Relaxed point defects in Y3InN2 (P63/mmc)

Each is one defect in a periodic cell, named by the atoms that it adds and removes. Nearby atoms may have rearranged, and its site needn't be the most stable one. Unless it was free, the lattice is the bulk crystal's, which may come from another functional.

One N vacancy (In14N27Y42), relaxed in r2SCAN:
83
Lattice="7.0071 6.0683 0 -8.7589 3.0342 0 -15.7659 3.0342 21.3953" pbc="T T T"
Y 0 0 -0.001
Y -5.255 3.034 0
Y 1.751 3.035 -0.001
Y 3.504 6.068 0.002
N -1.752 1.012 1.452
N -7.007 4.046 1.454
N -3.503 4.046 1.452
N 0 4.046 1.452
N -5.255 7.08 1.453
N -1.751 7.08 1.453
N 1.752 7.08 1.454
Y -3.503 2.023 2.721
Y -8.76 5.057 2.721
Y -5.256 5.057 2.72
Y -1.753 5.057 2.719
Y 1.75 5.057 2.721
Y -3.504 8.091 2.72
Y -0.001 8.091 2.721
In -8.768 3.035 5.349
In -5.252 3.036 5.343
In -1.754 3.041 5.349
In -3.504 6.07 5.343
In -0.003 6.065 5.343
In -5.255 9.103 5.343
In -7.002 6.066 5.35
Y -7 2.024 7.962
Y -12.266 5.05 7.963
Y -5.247 5.049 7.964
Y -8.76 5.058 7.992
Y -1.75 5.069 7.964
Y -7.013 8.099 7.963
Y -3.516 8.088 7.964
N -14.014 4.046 9.233
N -10.507 4.05 9.249
N -7.012 4.047 9.248
N -12.252 7.072 9.248
N -8.756 7.074 9.249
N -5.268 7.074 9.248
N -1.75 7.093 9.248
Y -12.256 3.04 10.696
Y -8.762 2.959 10.659
Y -14.023 6.071 10.696
Y -10.574 6.108 10.661
Y -6.941 6.104 10.66
Y -3.503 6.068 10.696
Y -8.757 9.093 10.696
N -5.261 5.043 12.153
N -15.766 5.067 12.155
N -12.254 5.051 12.155
N -10.496 8.093 12.153
N -7.016 8.086 12.155
N -3.513 8.103 12.152
Y -14.014 4.045 13.412
Y -12.235 7.076 13.415
Y -5.269 7.058 13.414
Y -10.52 10.138 13.414
Y -10.596 3.995 13.485
Y -15.681 7.031 13.486
Y -8.756 7.178 13.486
In -12.264 9.104 16.035
In -12.314 2.99 16.052
In -13.954 6.043 16.052
In -17.523 6.068 16.052
In -10.507 6.074 16.052
In -15.754 9.097 16.053
In -8.769 9.166 16.053
Y -17.521 4.046 18.676
Y -14.014 4.046 18.681
Y -19.273 7.081 18.667
Y -15.764 7.076 18.667
Y -12.259 7.083 18.676
Y -8.755 7.082 18.667
Y -14.012 10.11 18.677
N -19.272 5.059 19.938
N -15.767 5.058 19.939
N -12.262 5.057 19.939
N -17.518 8.091 19.933
N -14.014 8.088 19.938
N -10.508 8.092 19.938
N -15.767 11.124 19.939
Y -17.518 6.07 21.392
Y -19.268 9.102 21.392
Y -15.767 9.102 21.393
